Relaxed structures: P63/mmc Ru(0001) on Fm-3m Li2S(111)

9 cells of Ru(0001) on 4 of Li2S(111), with [1-210] along [10-1]; the film is strained by −1.1% and −1.1% in the plane and +0.7% along its normal. The learned potential PET-MAD placed the film on the substrate, for up to three pairs of terminations. DFT then relaxed up to 6 Å on each side of the interface, with the rest of the substrate held and the rest of the film rigid, and the same atoms of each slab alone.

The interface (48 Li, 54 Ru and 24 S atoms), relaxed in r2SCAN+rVV10:
126
Lattice="8.0042 0 0 -4.0021 6.9318 0 0 0 44.8" pbc="T T F"
Li 0.004 0.002 7.198
Li 4.006 0.002 7.198
Li -1.997 3.468 7.198
Li 2.005 3.468 7.198
S 2.005 1.157 7.858
S 6.007 1.157 7.858
S 0.004 4.623 7.858
S 4.006 4.623 7.858
Li 0.004 2.313 8.703
Li 4.006 2.313 8.703
Li -1.997 5.779 8.703
Li 2.005 5.779 8.703
Li 2.002 1.155 10.315
Li 6.004 1.155 10.315
Li 0.001 4.621 10.315
Li 4.003 4.621 10.315
S 0.001 2.311 11.142
S 4.003 2.311 11.142
S -2 5.777 11.142
S 2.002 5.777 11.142
Li 0 0 11.942
Li 4.002 0 11.942
Li -2.001 3.466 11.942
Li 2.001 3.466 11.942
Li 0 2.311 13.576
Li 4.002 2.311 13.576
Li -2.001 5.777 13.576
Li 2.001 5.777 13.576
S 0 0 14.393
S 4.002 0 14.393
S -2.001 3.466 14.393
S 2.001 3.466 14.393
Li 2.001 1.155 15.21
Li 6.003 1.155 15.21
Li 0 4.621 15.21
Li 4.002 4.621 15.21
Li 0 0 16.844
Li 4.002 0 16.844
Li -2.001 3.466 16.844
Li 2.001 3.466 16.844
S 2.001 1.155 17.661
S 6.003 1.155 17.661
S 0 4.621 17.661
S 4.002 4.621 17.661
Li 0 2.311 18.478
Li 4.002 2.311 18.478
Li -2.001 5.777 18.478
Li 2.001 5.777 18.478
Li 2.001 1.155 20.112
Li 6.003 1.155 20.112
Li 0 4.621 20.112
Li 4.002 4.621 20.112
S 4.003 2.317 20.912
S -2.007 5.772 20.913
S 2.009 5.772 20.913
S 0.001 2.309 20.964
Li -2.001 3.465 21.74
Li 2.004 3.465 21.739
Li -4.001 6.928 21.742
Li 0.001 6.93 21.671
Li 4.005 2.325 23.34
Li -2.014 5.764 23.344
Li 2.023 5.764 23.343
Li 0.005 2.305 23.472
S 0.003 6.928 24.063
S 2.032 3.477 24.219
S 5.982 3.476 24.222
S 4.007 6.896 24.227
Li 2.077 1.117 24.79
Li 5.923 1.113 24.782
Li 4.002 4.614 24.794
Li 0.001 4.705 24.785
Ru 2.606 3.79 26.98
Ru 5.382 3.785 26.975
Ru 3.988 6.187 26.989
Ru 3.986 1.495 27.087
Ru -1.34 6.138 27.091
Ru 1.294 6.146 27.087
Ru 1.306 1.515 27.18
Ru 6.679 1.512 27.169
Ru -0.007 3.796 27.165
Ru 3.988 3.058 29.09
Ru -2.69 5.354 29.095
Ru 2.665 5.352 29.086
Ru -0.011 0.727 29.184
Ru 2.653 0.739 29.194
Ru 5.317 0.741 29.174
Ru -1.359 3.054 29.169
Ru 1.331 3.051 29.179
Ru -0.019 5.362 29.172
Ru 1.299 1.521 31.301
Ru 3.969 1.528 31.29
Ru 6.635 1.52 31.293
Ru -0.034 3.831 31.292
Ru 2.645 3.838 31.279
Ru 5.295 3.834 31.274
Ru -1.374 6.136 31.29
Ru 1.31 6.135 31.28
Ru 3.967 6.126 31.279
Ru -0.008 0.734 33.456
Ru 2.66 0.734 33.456
Ru 5.329 0.734 33.456
Ru -1.342 3.045 33.456
Ru 1.327 3.045 33.456
Ru 3.994 3.045 33.456
Ru -2.676 5.355 33.456
Ru -0.007 5.355 33.456
Ru 2.66 5.355 33.456
Ru 1.326 1.506 35.617
Ru 3.994 1.506 35.617
Ru 6.662 1.506 35.617
Ru -0.008 3.816 35.617
Ru 2.66 3.816 35.617
Ru 5.328 3.816 35.617
Ru -1.342 6.127 35.617
Ru 1.326 6.127 35.617
Ru 3.994 6.127 35.617
Ru -0.006 0.735 37.682
Ru 2.662 0.735 37.682
Ru 5.33 0.735 37.682
Ru -1.34 3.046 37.682
Ru 1.328 3.046 37.682
Ru 3.996 3.046 37.682
Ru -2.675 5.356 37.682
Ru -0.006 5.356 37.682
Ru 2.662 5.356 37.682

The slab of Fm-3m Li2S(111) alone (48 Li and 24 S atoms), relaxed in r2SCAN+rVV10:
72
Lattice="8.0042 0 0 -4.0021 6.9318 0 0 0 30.72" pbc="T T F"
Li 0.004 0.002 6.527
Li 4.006 0.002 6.527
Li -1.997 3.468 6.527
Li 2.005 3.468 6.527
S 2.005 1.157 7.188
S 6.007 1.157 7.188
S 0.004 4.623 7.188
S 4.006 4.623 7.188
Li 0.004 2.313 8.033
Li 4.006 2.313 8.033
Li -1.997 5.779 8.033
Li 2.005 5.779 8.033
Li 2.002 1.155 9.644
Li 6.004 1.155 9.644
Li 0.001 4.621 9.644
Li 4.003 4.621 9.644
S 0.001 2.311 10.472
S 4.003 2.311 10.472
S -2 5.777 10.472
S 2.002 5.777 10.472
Li 0 0 11.272
Li 4.002 0 11.272
Li -2.001 3.466 11.272
Li 2.001 3.466 11.272
Li 0 2.311 12.906
Li 4.002 2.311 12.906
Li -2.001 5.777 12.906
Li 2.001 5.777 12.906
S 0 0 13.723
S 4.002 0 13.723
S -2.001 3.466 13.723
S 2.001 3.466 13.723
Li 2.001 1.155 14.54
Li 6.003 1.155 14.54
Li 0 4.621 14.54
Li 4.002 4.621 14.54
Li 0 0 16.174
Li 4.002 0 16.174
Li -2.001 3.466 16.174
Li 2.001 3.466 16.174
S 2.001 1.155 16.991
S 6.003 1.155 16.991
S 0 4.621 16.991
S 4.002 4.621 16.991
Li 0 2.311 17.807
Li 4.002 2.311 17.807
Li -2.001 5.777 17.807
Li 2.001 5.777 17.807
Li 2.001 1.155 19.441
Li 6.003 1.155 19.441
Li 0 4.621 19.441
Li 4.002 4.621 19.441
S -0.001 2.31 20.245
S 4 2.309 20.245
S -2.003 5.776 20.244
S 2 5.775 20.245
Li 0 0 21.066
Li 1.998 3.466 21.069
Li 6.001 3.464 21.07
Li -0.002 6.931 21.067
Li -0.002 2.307 22.681
Li 3.999 2.308 22.68
Li -2.006 5.774 22.681
Li 1.998 5.776 22.684
S 1.996 3.464 23.531
S 6 3.464 23.53
S -0.005 6.93 23.53
S 3.996 6.929 23.53
Li 1.993 1.152 24.193
Li 5.996 1.153 24.193
Li -0.01 4.616 24.185
Li 3.996 4.619 24.191

The strained slab of P63/mmc Ru(0001) alone (54 Ru atoms), relaxed in r2SCAN+rVV10:
54
Lattice="8.0042 0 0 -4.0021 6.9318 0 0 0 24" pbc="T T F"
Ru 1.306 1.515 6.694
Ru 3.975 1.515 6.694
Ru 6.643 1.515 6.694
Ru -0.028 3.825 6.694
Ru 2.641 3.825 6.694
Ru 5.309 3.825 6.694
Ru -1.362 6.136 6.694
Ru 1.307 6.136 6.694
Ru 3.975 6.136 6.694
Ru -0.024 0.743 8.759
Ru 2.644 0.743 8.759
Ru 5.312 0.743 8.759
Ru -1.358 3.053 8.759
Ru 1.31 3.053 8.759
Ru 3.978 3.053 8.759
Ru -2.692 5.364 8.759
Ru -0.024 5.364 8.759
Ru 2.644 5.364 8.759
Ru 1.297 1.52 10.893
Ru 3.965 1.52 10.893
Ru 6.633 1.52 10.893
Ru -0.037 3.831 10.893
Ru 2.631 3.831 10.893
Ru 5.299 3.831 10.893
Ru -1.371 6.141 10.893
Ru 1.297 6.141 10.893
Ru 3.965 6.141 10.893
Ru -0.015 0.737 13.064
Ru 2.653 0.737 13.064
Ru 5.321 0.737 13.064
Ru -1.349 3.048 13.064
Ru 1.319 3.048 13.064
Ru 3.987 3.048 13.064
Ru -2.683 5.359 13.064
Ru -0.015 5.359 13.064
Ru 2.653 5.359 13.064
Ru 1.318 1.509 15.225
Ru 3.986 1.509 15.225
Ru 6.654 1.509 15.225
Ru -0.016 3.82 15.225
Ru 2.652 3.82 15.225
Ru 5.32 3.82 15.225
Ru -1.35 6.13 15.225
Ru 1.318 6.13 15.225
Ru 3.986 6.13 15.225
Ru -0.014 0.739 17.29
Ru 2.654 0.739 17.29
Ru 5.322 0.739 17.29
Ru -1.348 3.049 17.29
Ru 1.32 3.049 17.29
Ru 3.988 3.049 17.29
Ru -2.682 5.36 17.29
Ru -0.014 5.36 17.29
Ru 2.654 5.36 17.29
